Relaxed structures: R-3m PtCoO2(0001) on P-62m Pt2Ge(11-21)

8 cells of PtCoO2(0001) on 1 of Pt2Ge(11-21), with [41-50] along [1-213]; the film is strained by +3.2% and +0.1% in the plane and −0.4% along its normal. The learned potential PET-MAD placed the film on the substrate, for up to three pairs of terminations. DFT then relaxed up to 6 Å on each side of the interface, with the rest of the substrate held and the rest of the film rigid, and the same atoms of each slab alone.

The interface (16 Co, 15 Ge, 32 O and 46 Pt atoms), relaxed in r2SCAN+rVV10:
109
Lattice="7.5916 0 0 1.3085 7.478 0 0 0 35.84" pbc="T T F"
Ge 1.921 6.757 6.703
Pt 3.5 4.883 6.986
Pt 0.481 1.737 7.257
Ge 2.77 2.581 7.32
Pt 5.335 2.682 7.262
Ge 5.897 5.19 7.317
Pt 7.113 7.304 7.254
Pt 2.943 0.032 7.661
Pt 8.377 4.59 7.672
Ge 6.328 1.514 9.138
Pt 1.703 7.021 9.27
Pt 3.732 2.045 9.561
Pt 6.246 4.157 9.562
Pt 3.501 4.861 9.715
Pt 0.966 2.278 10.068
Pt 6.491 6.925 10.061
Ge 0.864 4.939 10.218
Ge 3.903 7.474 10.209
Ge 4.639 3.516 11.501
Pt 6.291 1.548 11.669
Pt 2.122 3.961 12.043
Pt 4.633 6.071 12.043
Pt 1.842 6.843 12.102
Pt 3.5 1.444 12.437
Pt 6.874 4.279 12.437
Ge 0.882 1.964 12.633
Ge 6.882 6.858 12.565
Ge 2.934 5.501 13.97
Pt 4.493 3.496 14.107
Pt 1.67 0.531 14.395
Pt 8.104 6.149 14.527
Pt 6.59 1.474 14.708
Pt 1.648 3.502 14.847
Ge 4.031 1.202 14.869
Pt 5.221 6.174 14.907
Ge 6.739 4.082 15.034
Pt 2.665 5.975 16.561
Pt 2.159 1.302 16.928
Ge 7.393 0.363 16.952
Pt 4.754 3.965 16.954
Pt 5.035 1.21 17.069
Pt 7.459 2.95 17.08
Pt 7.117 5.812 17.1
Ge 2.289 3.7 17.377
Ge 4.81 6.658 17.532
Pt 0.776 4.419 19.32
Pt 3.007 6.291 19.322
Pt 8.02 7.349 19.303
Pt 3.979 0.802 19.429
Pt 1.323 1.655 19.406
Pt 6.225 2.62 19.394
Pt 3.629 3.588 19.399
Pt 5.822 5.435 19.42
O 0.818 4.481 21.426
O 3.025 6.341 21.436
O 7.944 7.28 21.439
O 3.933 0.737 21.474
O 1.251 1.668 21.465
O 6.159 2.592 21.456
O 3.49 3.538 21.472
O 5.705 5.403 21.463
Co 2.307 0.408 22.4
Co 7.22 1.34 22.397
Co 4.538 2.282 22.411
Co 1.855 3.219 22.395
Co 6.77 4.147 22.39
Co 4.077 5.088 22.4
Co 1.399 6.024 22.384
Co 6.309 6.955 22.396
O 0.682 0.087 23.345
O 5.594 1.019 23.347
O 7.819 2.896 23.342
O 5.142 3.833 23.348
O 2.45 4.769 23.343
O 7.365 5.697 23.338
O 4.677 6.635 23.346
O 2.902 1.961 23.351
Pt 0.684 0.093 25.345
Pt 5.592 1.028 25.345
Pt 2.909 1.962 25.345
Pt 7.817 2.897 25.345
Pt 5.134 3.832 25.345
Pt 2.45 4.767 25.345
Pt 7.359 5.701 25.345
Pt 4.675 6.636 25.345
O 0.684 0.094 27.316
O 5.592 1.028 27.316
O 2.909 1.963 27.316
O 7.817 2.898 27.316
O 5.134 3.833 27.316
O 2.451 4.768 27.316
O 7.359 5.702 27.316
O 4.676 6.637 27.316
Co 3.967 0.706 28.296
Co 1.284 1.641 28.296
Co 6.192 2.575 28.296
Co 3.509 3.51 28.296
Co 0.825 4.445 28.296
Co 5.734 5.38 28.296
Co 3.05 6.314 28.296
Co 7.959 7.249 28.296
O 2.337 0.388 29.148
O 7.245 1.323 29.148
O 4.562 2.258 29.148
O 1.879 3.192 29.148
O 6.787 4.127 29.148
O 4.104 5.062 29.148
O 1.421 5.997 29.148
O 6.329 6.931 29.148

The strained slab of R-3m PtCoO2(0001) alone (16 Co, 32 O and 16 Pt atoms), relaxed in r2SCAN+rVV10:
64
Lattice="7.5916 0 0 1.3085 7.478 0 0 0 23.04" pbc="T T F"
Pt 3.951 0.719 6.696
Pt 1.267 1.654 6.696
Pt 6.175 2.589 6.696
Pt 3.492 3.524 6.696
Pt 0.809 4.458 6.696
Pt 5.717 5.393 6.696
Pt 3.034 6.328 6.696
Pt 7.942 7.263 6.696
O 3.946 0.724 8.697
O 1.262 1.659 8.697
O 6.171 2.593 8.697
O 3.487 3.528 8.697
O 0.804 4.463 8.697
O 5.712 5.398 8.697
O 3.029 6.332 8.697
O 7.937 7.267 8.697
Co 2.317 0.403 9.642
Co 7.226 1.337 9.642
Co 4.542 2.272 9.642
Co 1.859 3.207 9.642
Co 6.767 4.142 9.642
Co 4.084 5.076 9.642
Co 1.401 6.011 9.642
Co 6.309 6.946 9.642
O 0.689 0.081 10.593
O 5.597 1.016 10.593
O 2.914 1.951 10.594
O 7.822 2.886 10.593
O 5.139 3.82 10.593
O 2.456 4.755 10.593
O 7.364 5.69 10.594
O 4.681 6.625 10.593
Pt 0.688 0.084 12.593
Pt 5.596 1.019 12.593
Pt 2.913 1.953 12.593
Pt 7.821 2.888 12.593
Pt 5.138 3.823 12.593
Pt 2.454 4.758 12.593
Pt 7.363 5.692 12.593
Pt 4.679 6.627 12.593
O 0.688 0.085 14.565
O 5.596 1.019 14.565
O 2.913 1.954 14.565
O 7.821 2.889 14.565
O 5.138 3.824 14.565
O 2.455 4.758 14.565
O 7.363 5.693 14.565
O 4.68 6.628 14.565
Co 3.971 0.697 15.544
Co 1.288 1.632 15.544
Co 6.196 2.566 15.544
Co 3.513 3.501 15.544
Co 0.829 4.436 15.544
Co 5.738 5.371 15.544
Co 3.054 6.305 15.544
Co 7.963 7.24 15.544
O 2.341 0.379 16.397
O 7.249 1.314 16.397
O 4.566 2.249 16.397
O 1.883 3.183 16.397
O 6.791 4.118 16.397
O 4.108 5.053 16.397
O 1.425 5.988 16.397
O 6.333 6.922 16.397
